Relaxed surfaces of RbLaSe2 (R-3m)

Miller indices refer to the conventional cell with roughly a = 4.4 Å, c = 23.4 Å. A slab's termination, or an adsorbate's site, needn't be the most stable one. Unless it was free, the lattice is the bulk crystal's, which may come from another functional.

A (10-14) slab (5 La, 5 Rb and 10 Se atoms), relaxed in r2SCAN+rVV10:
20
Lattice="4.4404 0 0 0 9.4004 0 0 0 29.1803" pbc="T T F"
Rb 2.22 3.081 7.976
Se 0 5.782 7.982
Se 0 0.383 8.329
La 2.22 7.696 8.325
Se 2.22 7.864 11.235
La 0 0.552 11.34
Rb 0 5.193 11.374
Se 2.22 2.577 11.543
Se 0 0.557 14.375
La 2.22 2.603 14.59
Rb 2.22 7.303 14.59
Se 0 4.648 14.805
Se 2.22 2.628 17.637
Rb 0 0.012 17.806
La 0 4.653 17.84
Se 2.22 6.742 17.946
Se 0 4.822 20.852
La 2.22 6.909 20.855
Rb 2.22 2.125 21.204
Se 0 8.824 21.198

A (10-17) slab (12 La, 12 Rb and 24 Se atoms), relaxed in r2SCAN+rVV10:
48
Lattice="8.8808 0 0 -2.2202 11.9411 0 0 0 31.1239" pbc="T T F"
Rb 6.662 11.553 7.937
Se -0.032 9.302 8.883
Se 4.473 9.3 8.881
La 2.218 7.367 9.407
La 6.664 7.315 9.485
Se 0.021 5.377 9.601
Se 4.42 5.405 9.624
Rb 2.261 2.938 10.477
Rb 6.617 2.932 10.457
Se -0.001 0.434 11.284
Se 4.44 0.426 11.389
La 0.016 10.354 11.696
La 4.424 10.352 11.693
Se 2.218 8.308 12.166
Se 6.662 8.32 12.216
Rb 0.009 5.778 13.062
Rb 4.432 5.788 13.074
Se 2.222 3.292 13.947
Se 6.659 3.29 13.916
La -0.001 1.268 14.261
La 4.442 1.253 14.286
Se -0.014 11.174 14.621
Se 4.454 11.171 14.618
Rb 2.218 8.667 15.548
Rb 6.663 8.671 15.576
Se 0.014 6.164 16.503
Se 4.427 6.167 16.506
La 6.659 4.144 16.838
La 2.221 4.129 16.862
Se -0.002 2.105 17.177
Se 4.442 2.107 17.208
Rb 4.449 11.55 18.05
Rb -0.009 11.56 18.062
Se 2.219 9.018 18.908
Se 6.662 9.029 18.958
La -0.016 6.984 19.428
La 4.457 6.986 19.431
Se 6.661 4.971 19.734
Se 2.221 4.962 19.84
Rb -0.041 2.459 20.647
Rb 4.484 2.464 20.667
Se 2.2 0.02 21.523
Se 4.461 11.933 21.5
La 2.217 10.023 21.639
La 6.663 9.97 21.716
Se 0.032 8.036 22.241
Se 4.408 8.037 22.243
Rb 2.219 5.784 23.187

A (0001) slab (4 La, 4 Rb and 8 Se atoms), relaxed in r2SCAN+rVV10:
16
Lattice="4.4404 0 0 0 7.691 0 0 0 31.6578" pbc="T T F"
Rb 0 0.038 8.274
Se 2.22 6.431 10.235
Se 0 2.541 10.302
La 0 5.1 11.847
La 2.22 1.299 11.923
Se 2.22 3.874 13.492
Se 0 7.654 13.506
Rb 0 2.568 15.829
Rb 2.22 6.405 15.829
Se 2.22 1.319 18.152
Se 0 5.099 18.166
La 0 7.674 19.734
La 2.22 3.873 19.811
Se 0 2.542 21.423
Se 2.22 6.432 21.356
Rb 2.22 1.244 23.383

A (10-11) slab (8 La, 8 Rb and 16 Se atoms), relaxed in r2SCAN+rVV10:
32
Lattice="8.2855 0 0 2.3797 8.556 0 0 0 31.0824" pbc="T T F"
Rb 2.645 8.511 7.913
Se 3.107 1.398 8.832
Se 4.27 5.772 8.855
La 5.101 3.208 9.952
La 6.371 7.43 10
Se 6.459 0.538 10.762
Se 7.554 4.779 10.855
Rb 1.145 2.035 11.639
Rb 2.297 6.223 11.644
Se 4.146 3.442 12.698
Se 5.346 7.745 12.709
La 5.37 0.815 13.631
La 6.528 5.094 13.651
Se 8.855 6.755 14.632
Se 7.652 2.481 14.665
Rb 2.378 3.942 15.545
Rb 3.572 8.23 15.538
Se 4.203 1.135 16.417
Se 5.379 5.417 16.451
La 7.707 7.078 17.431
La 6.485 2.801 17.451
Se 7.709 0.175 18.384
Se 8.889 4.427 18.373
Rb 2.425 1.582 19.444
Rb 3.652 5.949 19.438
Se 6.681 7.393 20.227
Se 5.396 3.079 20.32
La 6.754 0.408 21.131
La 7.864 4.742 21.083
Se 9.964 6.4 22.227
Se 8.748 2.218 22.25
Rb 3.305 3.662 23.169
